Relaxed structures: P4/mcc NbTe4(100) on Immm V3B4(001)

1 cell of NbTe4(100) on 5 of V3B4(001), with [010] along [2-10]; the film is strained by +1.8% and −2.5% in the plane and +0.2% along its normal. The learned potential PET-MAD placed the film on the substrate, for up to three pairs of terminations. DFT then relaxed up to 6 Å on each side of the interface, with the rest of the substrate held and the rest of the film rigid, and the same atoms of each slab alone.

The interface (40 B, 4 Nb, 16 Te and 30 V atoms), relaxed in r2SCAN+rVV10:
90
Lattice="-5.9343 3.0219 0 -2.9671 -6.0437 0 0 0 38.4" pbc="T T F"
V -2.966 -4.535 7.243
V -5.933 -1.513 7.243
V -2.966 -1.513 7.243
V -5.933 1.509 7.243
V -2.966 1.509 7.243
B -7.416 -3.027 7.762
B -4.449 -3.027 7.762
B -7.416 -0.006 7.762
B -4.449 -0.006 7.762
B -1.482 -0.006 7.762
B -5.934 -3.023 8.729
B -2.967 -3.023 8.729
B -5.934 -0.001 8.729
B -2.967 -0.001 8.729
B 0 -0.001 8.729
V -4.451 -4.533 9.629
V -7.418 -1.512 9.629
V -4.451 -1.512 9.629
V -1.484 -1.512 9.629
V -4.451 1.51 9.629
B -5.935 -3.023 10.46
B -2.968 -3.023 10.46
B -5.935 -0.002 10.46
B -2.968 -0.001 10.46
B -0.001 -0.001 10.46
B -7.418 -3.022 11.392
B -4.451 -3.022 11.392
B -1.484 -3.022 11.392
B -4.451 0 11.392
B -1.484 0 11.392
V -2.967 -4.533 12.062
V -5.934 -1.511 12.062
V -2.967 -1.511 12.062
V -5.934 1.511 12.062
V -2.967 1.511 12.062
V -7.418 -3.022 13.701
V -4.451 -3.022 13.701
V -1.484 -3.022 13.701
V -4.451 0 13.701
V -1.484 0 13.701
B -5.932 -4.532 14.371
B -2.967 -4.533 14.373
B -5.937 -1.511 14.371
B -2.965 -1.513 14.369
B -5.936 1.512 14.37
B -4.445 -4.532 15.309
B -7.423 -1.512 15.309
B -4.448 -1.514 15.298
B -1.484 -1.511 15.309
B -4.454 1.514 15.299
V -5.934 -3.022 16.145
V -2.972 -3.017 16.177
V -5.939 -0.004 16.157
V -2.962 0.004 16.157
V -5.93 3.016 16.177
B -4.44 -1.521 17.033
B -1.484 -1.512 17.049
B -4.461 1.52 17.033
B -4.43 -4.531 17.06
B -7.438 -1.514 17.06
B -5.928 -4.526 17.846
B -5.941 -1.518 17.846
B -2.967 -4.534 17.992
B -2.966 -1.498 17.963
B -5.936 1.497 17.964
V -1.52 -3.013 18.624
V -4.451 0 18.566
V -1.449 -0.01 18.621
V -7.388 -3.051 18.672
V -4.479 -2.995 18.672
Te -5.944 -1.241 20.401
Te -2.952 1.23 20.403
Te -3.187 -2.534 21.519
Te -5.698 2.517 21.534
Nb -5.915 -3.022 22.736
Nb -4.442 -0.023 22.685
Te -7.076 -0.574 23.595
Te -1.798 0.554 23.585
Te -4.317 -1.926 24.817
Te -4.536 1.895 24.815
Te -6.094 -1.073 26.984
Te -2.761 1.042 26.983
Te -5.64 2.467 28.246
Te -3.21 -2.496 28.25
Nb -5.908 -3.032 29.108
Nb -4.427 -0.008 29.108
Te -7.04 -0.594 30.238
Te -1.816 0.565 30.238
Te -4.61 -1.795 31.333
Te -4.24 1.772 31.335

The strained slab of P4/mcc NbTe4(100) alone (4 Nb and 16 Te atoms), relaxed in r2SCAN+rVV10:
20
Lattice="-5.9343 3.0219 0 -2.9671 -6.0437 0 0 0 24" pbc="T T F"
Te -5.728 -1.27 6.579
Te -3.136 1.202 6.578
Te -3.28 -2.489 7.705
Te -5.581 2.423 7.704
Nb -5.915 -3.056 8.793
Nb -4.431 -0.034 8.793
Te -7.152 -0.561 9.677
Te -1.712 0.497 9.676
Te -4.299 -1.973 10.937
Te -4.563 1.909 10.937
Te -6.096 -1.087 13.04
Te -2.763 1.028 13.04
Te -3.212 -2.51 14.307
Te -5.643 2.453 14.303
Nb -5.911 -3.046 15.165
Nb -4.429 -0.022 15.165
Te -7.042 -0.608 16.295
Te -1.819 0.551 16.295
Te -4.612 -1.809 17.389
Te -4.242 1.758 17.392
